Relaxed structures: Fm-3m LiCl(100) on Fm-3m MnS(100)

2 cells of LiCl(100) on 1 of MnS(100), with [011] along [011]; the film is strained by +1.5% and +1.0% in the plane and −0.6% along its normal. The learned potential PET-MAD placed the film on the substrate, for up to three pairs of terminations. DFT then relaxed up to 6 Å on each side of the interface, with the rest of the substrate held and the rest of the film rigid, and the same atoms of each slab alone.

The interface (16 Cl, 16 Li, 14 Mn and 14 S atoms), relaxed in r2SCAN+rVV10:
60
Lattice="3.646 0 0 0 7.261 0 0 0 50.4" pbc="T T F"
S 1.822 1.75 7.26
S 1.822 5.382 7.26
Mn 3.644 3.568 7.447
Mn 3.644 7.199 7.445
Mn 1.822 1.754 9.879
Mn 1.822 5.384 9.879
S 3.646 3.567 9.963
S 0 7.198 9.961
S 1.823 1.753 12.536
Mn 0 3.568 12.536
S 1.823 5.383 12.536
Mn 0 7.199 12.536
Mn 1.823 1.768 15.108
S 0 3.584 15.108
Mn 1.823 5.399 15.108
S 0 7.214 15.108
S 1.823 1.784 17.681
Mn 0 3.599 17.681
S 1.823 5.415 17.681
Mn 0 7.23 17.681
S 0.001 3.593 20.25
S 0.001 7.224 20.25
Mn 1.824 1.773 20.287
Mn 1.824 5.404 20.287
Mn 0.001 0 22.779
Mn 0.002 3.63 22.779
S 1.825 1.798 22.864
S 1.825 5.429 22.863
Li 1.828 1.786 25.413
Li 1.823 5.417 25.412
Cl 0.003 3.602 25.47
Cl 0.003 7.232 25.47
Cl 1.827 1.79 27.971
Li 0.002 3.606 27.992
Cl 1.827 5.42 27.971
Li 3.644 7.236 27.992
Li 1.827 1.79 30.494
Cl 0.004 3.606 30.494
Li 1.827 5.421 30.494
Cl 0.004 7.236 30.494
Cl 1.827 1.79 33.02
Li 0.004 3.606 33.02
Cl 1.827 5.421 33.02
Li 0.004 7.236 33.02
Li 1.827 1.79 35.546
Cl 0.004 3.606 35.546
Li 1.827 5.421 35.546
Cl 0.004 7.236 35.546
Cl 1.827 1.79 38.072
Li 0.004 3.606 38.072
Cl 1.827 5.421 38.072
Li 0.004 7.236 38.072
Li 1.837 1.798 40.635
Cl 0.003 3.603 40.57
Li 1.837 5.428 40.635
Cl 0.003 7.234 40.57
Li 0.007 3.609 42.984
Li 0.007 7.24 42.984
Cl 1.83 1.788 43.158
Cl 1.83 5.418 43.158

The strained slab of Fm-3m LiCl(100) alone (16 Cl and 16 Li atoms), relaxed in r2SCAN+rVV10:
32
Lattice="3.646 0 0 0 7.261 0 0 0 32" pbc="T T F"
Cl 0.005 3.606 7.13
Cl 0.005 7.236 7.131
Li 1.833 1.796 7.31
Li 1.82 5.426 7.309
Li 0.005 3.618 9.642
Li 0.001 7.249 9.642
Cl 1.829 1.791 9.711
Cl 1.828 5.423 9.71
Li 1.828 1.793 12.205
Cl 0.005 3.609 12.205
Li 1.828 5.424 12.205
Cl 0.005 7.239 12.205
Cl 1.828 1.793 14.732
Li 0.005 3.609 14.732
Cl 1.828 5.424 14.732
Li 0.005 7.239 14.732
Li 1.828 1.793 17.258
Cl 0.005 3.609 17.258
Li 1.828 5.424 17.258
Cl 0.005 7.239 17.258
Cl 1.828 1.793 19.784
Li 0.005 3.609 19.784
Cl 1.828 5.424 19.784
Li 0.005 7.239 19.784
Li 1.838 1.8 22.347
Cl 0.004 3.606 22.281
Li 1.838 5.431 22.347
Cl 0.004 7.237 22.281
Li 0.008 3.612 24.695
Li 0.008 7.243 24.695
Cl 1.831 1.791 24.87
Cl 1.831 5.421 24.87
